Relaxed structures: P41212 SiO2(101) on I4/mmm Sr4As2O(101)

2 cells of SiO2(101) on 2 of Sr4As2O(101), with [010] along [010]; the film is strained by +0.5% and −2.3% in the plane and +0.0% along its normal. The learned potential PET-MAD placed the film on the substrate, for up to three pairs of terminations. DFT then relaxed up to 6 Å on each side of the interface, with the rest of the substrate held and the rest of the film rigid, and the same atoms of each slab alone.

The interface (20 As, 90 O, 40 Si and 40 Sr atoms), relaxed in r2SCAN+rVV10:
190
Lattice="4.8388 0 0 0 17.0051 0 0 0 56" pbc="T T F"
Sr 2.403 1.093 6.82
Sr 4.822 9.595 6.82
As 2.42 3.874 7.524
Sr 0.001 5.827 7.53
As 0.001 12.376 7.524
Sr 2.42 14.329 7.53
As 2.408 8.254 8.303
As 4.827 16.756 8.303
Sr 4.836 2.753 9.461
Sr 2.417 11.256 9.461
O 4.837 5.588 10.025
O 2.418 14.091 10.025
Sr 2.418 5.53 10.083
Sr 4.838 14.033 10.083
Sr 4.836 8.13 10.845
Sr 2.417 16.632 10.845
As 2.419 2.696 11.773
As 0 11.198 11.773
Sr 0 4.819 12.403
Sr 2.419 13.322 12.403
As 2.419 6.942 13.034
As 0 15.445 13.034
Sr 0 1.423 13.919
Sr 2.419 9.926 13.919
O 0 4.131 14.723
Sr 2.419 4.131 14.723
Sr 0 12.633 14.723
O 2.419 12.633 14.723
Sr 0 6.838 15.526
Sr 2.419 15.341 15.526
As 2.419 1.319 16.412
As 0 9.822 16.412
Sr 0 3.442 17.042
Sr 2.419 11.945 17.042
As 2.419 5.566 17.672
As 0 14.068 17.672
Sr 0 0.046 18.558
Sr 2.419 8.549 18.558
O 0 2.754 19.361
Sr 2.419 2.754 19.361
Sr 0 11.256 19.361
O 2.419 11.256 19.361
Sr 0 5.462 20.165
Sr 2.419 13.964 20.165
As 0 8.445 21.051
As 2.419 16.947 21.051
Sr 0 2.065 21.681
Sr 2.419 10.568 21.681
As 2.419 4.189 22.311
As 0 12.691 22.311
Sr 2.419 7.172 23.197
Sr 0 15.674 23.197
Sr 2.301 1.315 23.983
O 4.723 1.366 24.014
Sr 0.105 9.813 23.973
O 2.523 9.834 24.003
Sr 0.097 4.143 24.582
Sr 2.341 12.608 24.643
As 0.044 7.08 25.661
As 2.393 15.577 25.672
Sr 4.429 0.973 26.368
Sr 2.787 9.388 26.355
As 2.026 2.801 26.803
As 0.343 11.242 26.774
Sr 3.633 5.158 27.899
Sr 3.978 13.736 27.883
Sr 0.742 8.295 28.549
Sr 1.633 16.752 28.488
O 1.125 5.892 28.998
O 1.308 14.369 29.028
O 3.283 8.556 29.228
O 3.972 0.008 29.261
Si 1.494 5.314 30.427
O 1.286 3.708 30.498
O 1.174 12.158 30.509
Si 1.572 13.733 30.457
Si 3.605 0.56 30.72
O 3.103 5.558 30.717
Si 3.183 9.108 30.727
O 2.041 1.121 30.753
O 3.183 13.919 30.776
O 1.615 9.541 30.923
O 4.071 10.429 31.112
O 4.442 1.84 31.21
Si 1.121 2.351 31.334
Si 0.773 10.863 31.376
O 0.671 6.093 31.604
O 0.754 14.52 31.634
O 3.584 7.94 31.809
O 3.682 16.358 31.821
Si 3.936 6.358 31.872
Si 4.018 14.775 31.893
O 1.36 2.721 32.882
O 1.103 11.233 32.911
O 3.594 5.749 33.326
O 3.632 14.21 33.35
O 1.051 0.657 34.445
Si 1.439 2.221 34.405
O 1.072 9.153 34.446
Si 1.422 10.725 34.405
O 2.969 2.448 34.824
O 2.969 10.95 34.824
Si 3.266 6.154 34.852
O 1.73 6.632 34.93
Si 3.266 14.657 34.852
O 1.73 15.135 34.93
O 4.15 7.413 35.337
O 4.15 15.916 35.337
O 0.55 3.096 35.445
Si 0.847 7.892 35.416
O 0.55 11.599 35.445
Si 0.847 16.394 35.416
O 3.481 4.885 35.824
O 3.481 13.388 35.824
Si 3.849 3.315 35.862
Si 3.849 11.817 35.862
O 1.205 8.351 36.92
O 1.205 16.854 36.92
O 3.627 2.779 37.365
O 3.627 11.281 37.365
Si 1.43 7.815 38.423
Si 1.43 16.317 38.423
O 1.063 6.244 38.461
O 1.063 14.746 38.461
O 2.969 8.034 38.84
O 2.969 16.536 38.84
Si 3.266 3.237 38.868
O 1.73 3.716 38.946
Si 3.266 11.74 38.868
O 1.73 12.218 38.946
O 4.15 4.497 39.353
Si 0.847 4.975 39.432
O 4.15 12.999 39.353
Si 0.847 13.478 39.432
O 0.55 0.179 39.46
O 0.55 8.682 39.46
O 3.481 1.969 39.84
O 3.481 10.471 39.84
Si 3.849 0.398 39.878
Si 3.849 8.901 39.878
O 1.205 5.435 40.936
O 1.205 13.937 40.936
O 3.627 8.364 41.381
O 3.627 16.867 41.381
Si 1.43 4.898 42.438
Si 1.43 13.401 42.438
O 1.063 3.327 42.477
O 1.063 11.83 42.477
Si 3.266 0.321 42.884
O 2.969 5.117 42.856
Si 3.266 8.823 42.884
O 2.969 13.62 42.856
O 1.73 0.799 42.962
O 1.73 9.301 42.962
O 4.15 1.58 43.369
Si 0.847 2.058 43.448
O 4.15 10.082 43.369
Si 0.847 10.561 43.448
O 0.55 5.765 43.476
O 0.55 14.268 43.476
Si 3.848 5.985 43.887
O 3.485 7.561 43.876
Si 3.848 14.488 43.887
O 3.485 16.064 43.876
O 1.228 2.484 44.94
O 1.228 10.987 44.94
O 3.638 5.502 45.418
O 3.638 14.005 45.418
Si 1.7 2.3 46.462
Si 1.7 10.803 46.462
O 3.249 2.63 46.589
O 3.249 11.133 46.589
O 1.475 0.646 46.765
O 1.475 9.148 46.765
Si 3.445 5.923 46.952
Si 3.445 14.426 46.952
Si 0.965 7.731 47.08
Si 0.965 16.233 47.08
O 1.906 6.485 47.15
O 4.289 7.347 47.198
O 1.906 14.988 47.15
O 4.289 15.85 47.198
O 0.798 3.145 47.446
O 0.798 11.648 47.446
Si 4.066 3.134 47.972
O 3.762 4.801 47.999
Si 4.066 11.636 47.972
O 3.762 13.304 47.999
O 3.741 2.293 49.212
O 3.741 10.795 49.212

The strained slab of P41212 SiO2(101) alone (80 O and 40 Si atoms), relaxed in r2SCAN+rVV10:
120
Lattice="4.8388 0 0 0 17.0051 0 0 0 33.6" pbc="T T F"
O 1.354 6.095 6.96
O 1.355 14.598 6.96
O 1.413 3.438 7.96
O 1.413 11.941 7.96
Si 1.726 5.107 8.066
Si 1.726 13.61 8.066
O 3.31 5.013 8.551
O 3.31 13.515 8.551
O 1.989 0.871 8.744
O 4.441 1.65 8.675
O 1.989 9.374 8.744
O 4.441 10.153 8.675
Si 3.485 0.421 8.782
Si 3.485 8.924 8.783
Si 1.1 2.268 8.954
Si 1.101 10.771 8.954
O 3.975 7.527 9.199
O 3.975 16.029 9.199
O 0.916 5.495 9.504
Si 4.211 5.88 9.519
O 0.916 13.998 9.504
Si 4.211 14.382 9.519
O 1.207 2.663 10.514
O 1.207 11.166 10.514
O 3.67 5.716 11.029
O 3.67 14.218 11.029
O 1.062 0.645 12.09
Si 1.426 2.218 12.052
O 1.062 9.147 12.09
Si 1.426 10.721 12.052
O 2.969 2.438 12.475
Si 3.265 6.144 12.504
O 2.969 10.94 12.475
Si 3.265 14.647 12.504
O 1.729 6.622 12.581
O 1.729 15.125 12.581
O 4.15 7.403 12.988
O 4.15 15.906 12.988
O 0.55 3.086 13.096
Si 0.846 7.882 13.067
O 0.55 11.589 13.096
Si 0.846 16.384 13.067
Si 3.849 3.305 13.513
O 3.481 4.875 13.475
Si 3.849 11.807 13.513
O 3.481 13.378 13.475
O 1.204 8.341 14.571
O 1.204 16.844 14.571
O 3.627 2.769 15.016
O 3.627 11.271 15.016
O 1.063 6.234 16.112
Si 1.429 7.805 16.074
O 1.063 14.736 16.112
Si 1.429 16.307 16.074
Si 3.265 3.227 16.519
O 2.969 8.024 16.491
Si 3.265 11.73 16.519
O 2.969 16.526 16.491
O 1.729 3.706 16.597
O 1.729 12.208 16.597
O 4.15 4.487 17.004
O 4.15 12.989 17.004
O 0.55 0.17 17.111
Si 0.846 4.965 17.083
O 0.55 8.672 17.111
Si 0.846 13.468 17.083
Si 3.849 0.388 17.529
O 3.481 1.959 17.491
Si 3.849 8.89 17.529
O 3.481 10.461 17.491
O 1.204 5.425 18.587
O 1.204 13.927 18.587
O 3.627 8.354 19.032
O 3.627 16.857 19.032
O 1.063 3.317 20.128
Si 1.429 4.888 20.089
O 1.063 11.82 20.128
Si 1.429 13.391 20.089
Si 3.265 0.311 20.535
O 2.969 5.107 20.507
Si 3.265 8.813 20.535
O 2.969 13.61 20.507
O 1.729 0.789 20.613
O 1.729 9.291 20.613
O 4.15 1.57 21.02
O 4.15 10.072 21.02
Si 0.846 2.048 21.099
O 0.55 5.755 21.127
Si 0.846 10.551 21.099
O 0.55 14.258 21.127
Si 3.847 5.975 21.538
O 3.484 7.551 21.528
Si 3.847 14.478 21.538
O 3.484 16.054 21.528
O 1.227 2.474 22.59
O 1.227 10.977 22.59
O 3.638 5.492 23.069
O 3.638 13.995 23.069
Si 1.699 2.29 24.113
Si 1.699 10.793 24.113
O 3.249 2.62 24.24
O 3.249 11.123 24.24
O 1.475 0.636 24.416
O 1.475 9.138 24.416
Si 3.444 5.913 24.603
Si 3.444 14.416 24.603
Si 0.965 7.721 24.731
Si 0.965 16.223 24.731
O 1.906 6.475 24.801
O 4.288 7.337 24.849
O 1.906 14.978 24.801
O 4.288 15.84 24.849
O 0.798 3.135 25.097
O 0.798 11.638 25.097
Si 4.066 3.124 25.623
O 3.761 4.791 25.65
Si 4.066 11.627 25.623
O 3.761 13.294 25.65
O 3.74 2.283 26.863
O 3.74 10.785 26.863

The interface (20 As, 90 O, 40 Si and 40 Sr atoms), relaxed in r2SCAN+rVV10:
190
Lattice="4.8388 0 0 0 17.0051 0 0 0 56" pbc="T T F"
Sr 2.414 6.694 6.634
Sr 4.833 15.197 6.634
O 4.834 7.312 6.817
O 2.415 15.815 6.817
Sr 2.414 0.951 7.897
Sr 4.833 9.453 7.897
As 2.419 4.037 8.522
As 0 12.54 8.522
Sr 4.838 6.006 8.892
Sr 2.418 14.508 8.892
As 2.416 8.32 9.611
As 4.835 16.822 9.611
Sr 0 2.827 10.565
Sr 2.42 11.33 10.565
O 0 5.594 11.321
Sr 2.419 5.56 11.316
O 2.42 14.097 11.321
Sr 4.838 14.063 11.316
Sr 0 8.215 12.103
Sr 2.419 16.718 12.103
As 2.419 2.696 12.988
As 0 11.198 12.988
Sr 0 4.819 13.618
Sr 2.419 13.322 13.618
As 2.419 6.942 14.249
As 0 15.445 14.249
Sr 0 1.423 15.134
Sr 2.419 9.926 15.134
O 0 4.131 15.938
Sr 2.419 4.131 15.938
Sr 0 12.633 15.938
O 2.419 12.633 15.938
Sr 0 6.838 16.741
Sr 2.419 15.341 16.741
As 2.419 1.319 17.627
As 0 9.822 17.627
Sr 0 3.442 18.257
Sr 2.419 11.945 18.257
As 2.419 5.566 18.887
As 0 14.068 18.887
Sr 0 0.046 19.773
Sr 2.419 8.549 19.773
O 0 2.754 20.577
Sr 2.419 2.754 20.577
Sr 0 11.256 20.577
O 2.419 11.256 20.577
Sr 0 5.462 21.38
Sr 2.419 13.964 21.38
As 0 8.445 22.266
As 2.419 16.947 22.266
Sr 0 2.065 22.896
Sr 2.419 10.568 22.896
As 2.454 4.173 23.508
As 4.797 12.676 23.498
Sr 2.35 7.168 24.319
Sr 0.116 15.66 24.425
Sr 2.573 1.308 25.24
Sr 4.666 9.834 25.231
O 0.164 1.592 25.325
O 2.24 10.149 25.35
Sr 0.017 4.061 25.747
Sr 2.349 12.664 25.799
As 4.805 7.03 26.472
As 2.596 15.597 26.553
Sr 0.413 0.827 27.773
Sr 1.865 9.514 27.816
Sr 2.423 5.924 28.181
As 2.978 2.853 28.333
As 4.201 11.434 28.327
Sr 4.155 14.482 28.957
O 1.896 7.925 29.423
O 0.872 16.334 29.458
O 1.619 14.178 30.533
Si 3.444 2.874 30.619
O 1.615 5.711 30.621
Si 3.785 11.282 30.601
Si 1.617 15.832 30.745
Si 2.012 7.297 30.86
O 3.214 16.09 30.966
O 4.478 4.068 31.079
O 2.26 11.669 31.14
O 4.063 1.515 31.343
O 3.581 7.273 31.277
O 4.617 12.517 31.326
O 4.159 9.892 31.375
O 2.087 3.209 31.482
Si 1.326 12.92 31.541
Si 1.108 4.488 31.576
Si 4.135 0.029 31.954
O 1.129 8.04 31.999
Si 4.4 8.436 32.039
O 0.796 16.402 32.021
O 1.448 13.598 33.005
O 1.167 5.156 33.057
O 3.849 8.347 33.542
O 3.624 16.853 33.467
O 1.17 3.17 34.627
Si 1.517 4.739 34.574
O 1.147 11.677 34.621
Si 1.535 13.235 34.575
Si 3.363 0.177 35.021
O 3.066 4.973 34.993
Si 3.363 8.68 35.021
O 3.066 13.476 34.993
O 1.827 0.655 35.099
O 1.827 9.158 35.099
O 4.247 1.436 35.506
O 4.247 9.939 35.506
Si 0.944 1.915 35.585
O 0.647 5.622 35.613
Si 0.944 10.417 35.585
O 0.647 14.124 35.613
Si 3.946 5.84 36.031
O 3.578 7.411 35.992
Si 3.946 14.343 36.031
O 3.578 15.914 35.992
O 1.302 2.374 37.089
O 1.302 10.877 37.089
O 3.724 5.304 37.534
O 3.724 13.807 37.534
O 1.16 0.267 38.629
Si 1.527 1.838 38.591
O 1.16 8.769 38.629
Si 1.527 10.34 38.591
O 3.066 2.057 39.009
Si 3.363 5.763 39.037
O 3.066 10.559 39.009
Si 3.363 14.265 39.037
O 1.827 6.241 39.114
O 1.827 14.744 39.114
O 4.247 7.022 39.522
O 4.247 15.525 39.522
O 0.647 2.705 39.629
Si 0.944 7.501 39.601
O 0.647 11.208 39.629
Si 0.944 16.003 39.601
Si 3.946 2.924 40.047
O 3.578 4.494 40.008
Si 3.946 11.426 40.047
O 3.578 12.997 40.008
O 1.302 7.96 41.104
O 1.302 16.463 41.104
O 3.724 2.388 41.549
O 3.724 10.89 41.549
O 1.16 5.853 42.645
Si 1.527 7.424 42.607
O 1.16 14.355 42.645
Si 1.527 15.926 42.607
O 3.066 7.643 43.024
O 3.066 16.145 43.024
Si 3.363 2.846 43.053
O 1.827 3.324 43.13
Si 3.363 11.349 43.053
O 1.827 11.827 43.13
O 4.247 4.106 43.537
O 4.247 12.608 43.537
Si 0.944 4.584 43.617
O 0.647 8.291 43.645
Si 0.944 13.086 43.617
O 0.647 16.793 43.645
O 3.582 1.584 44.045
O 3.582 10.087 44.045
Si 3.945 0.008 44.055
Si 3.945 8.511 44.055
O 1.325 5.01 45.108
O 1.325 13.512 45.108
O 3.735 8.028 45.587
O 3.735 16.53 45.587
Si 1.797 4.826 46.631
Si 1.797 13.329 46.631
O 3.346 5.156 46.757
O 3.346 13.658 46.757
O 1.572 3.171 46.934
O 1.572 11.674 46.934
Si 3.542 8.449 47.121
Si 3.542 16.951 47.121
Si 1.062 1.754 47.249
Si 1.062 10.256 47.249
O 2.003 0.508 47.319
O 2.003 9.011 47.319
O 4.386 1.37 47.367
O 4.386 9.873 47.367
O 0.895 5.671 47.615
O 0.895 14.173 47.615
Si 4.163 5.66 48.14
Si 4.163 14.162 48.14
O 3.859 7.327 48.167
O 3.859 15.829 48.167
O 3.837 4.818 49.38
O 3.837 13.321 49.38
